Relaxed structures from a DFT study of Al vacancy in Al3Sc (Pm-3m)

They can include metastable forms and reference structures, such as a clean host or a free molecule. Learned potentials proposed many of the starting structures, and made any amorphous part.

A periodic cell (Al80Sc27), relaxed in r2SCAN:
107
Lattice="12.2599 0 0 0 12.2599 0 0 0 12.2599" pbc="T T T"
Sc 4.084 0.003 0.003
Sc 8.174 0.003 0.003
Al 2.021 2.044 0.028
Al 6.129 2.044 0.002
Al 10.237 2.044 0.028
Sc 4.084 4.085 0.003
Sc 8.174 4.085 0.003
Al 2.04 6.128 0.001
Al 6.129 6.125 0.004
Al 10.217 6.128 0.001
Sc -0.001 8.174 0.008
Sc 4.088 8.174 0.001
Sc 8.17 8.174 0.001
Al 2.04 10.22 0.001
Al 6.129 10.223 0.004
Al 10.218 10.22 0.001
Al 2.021 0.029 2.044
Al 6.129 0.002 2.044
Al 10.237 0.029 2.044
Al 4.105 2.044 2.044
Al 8.153 2.044 2.044
Al 2.021 4.059 2.044
Al 6.129 4.086 2.044
Al 10.237 4.06 2.043
Al -0.001 6.098 2.044
Al 4.07 6.123 2.044
Al 8.188 6.123 2.044
Al 2.044 8.174 2.044
Al 6.129 8.174 2.044
Al 10.214 8.174 2.044
Al 4.07 10.226 2.044
Al 8.188 10.226 2.044
Al -0.001 10.25 2.044
Sc 4.084 0.003 4.085
Sc 8.174 0.003 4.085
Al 2.021 2.044 4.059
Al 6.129 2.044 4.085
Al 10.237 2.044 4.059
Sc -0.001 4.098 4.098
Sc 4.084 4.085 4.085
Sc 8.174 4.085 4.085
Al 2.04 6.128 4.086
Al 6.129 6.125 4.083
Al 10.218 6.128 4.086
Sc -0.001 8.174 4.079
Sc 4.088 8.174 4.086
Sc 8.17 8.174 4.086
Al 2.041 10.22 4.086
Al 6.129 10.223 4.083
Al 10.218 10.22 4.086
Sc -0.001 12.25 4.098
Al 2.04 0.002 6.127
Al 6.129 0.005 6.125
Al 10.218 0.002 6.127
Al -0.001 2.044 6.098
Al 4.07 2.044 6.122
Al 8.188 2.044 6.122
Al 2.04 4.087 6.127
Al 6.129 4.083 6.125
Al 10.217 4.087 6.127
Al -0.001 6.134 6.133
Al 4.084 6.128 6.128
Al 8.174 6.128 6.128
Al 2.043 8.174 6.129
Al 6.129 8.174 6.13
Al 10.215 8.174 6.129
Al -0.001 10.214 6.133
Al 4.084 10.22 6.128
Al 8.174 10.22 6.128
Sc -0.001 0.009 8.174
Sc 4.088 0.002 8.174
Sc 8.17 0.002 8.174
Al 2.044 2.044 8.174
Al 6.129 2.044 8.174
Al 10.214 2.044 8.174
Sc -0.001 4.079 8.174
Sc 4.088 4.087 8.174
Sc 8.17 4.087 8.174
Al 2.043 6.13 8.174
Al 6.129 6.13 8.174
Al 10.215 6.13 8.174
Sc -0.001 8.174 8.174
Sc 4.087 8.174 8.174
Sc 8.172 8.174 8.174
Al 2.043 10.219 8.174
Al 6.129 10.218 8.174
Al 10.215 10.219 8.174
Al 2.04 0.002 10.22
Al 6.129 0.005 10.223
Al 10.218 0.002 10.22
Al -0.001 2.044 10.25
Al 4.069 2.044 10.225
Al 8.188 2.044 10.225
Al 2.04 4.087 10.22
Al 6.129 4.084 10.223
Al 10.217 4.087 10.22
Al -0.001 6.134 10.214
Al 4.084 6.128 10.22
Al 8.174 6.128 10.22
Al 2.043 8.174 10.218
Al 6.129 8.174 10.218
Al 10.215 8.174 10.218
Al -0.001 10.214 10.214
Al 4.084 10.22 10.22
Al 8.174 10.22 10.22
Sc -0.001 4.098 12.249
Sc -0.001 12.25 12.25
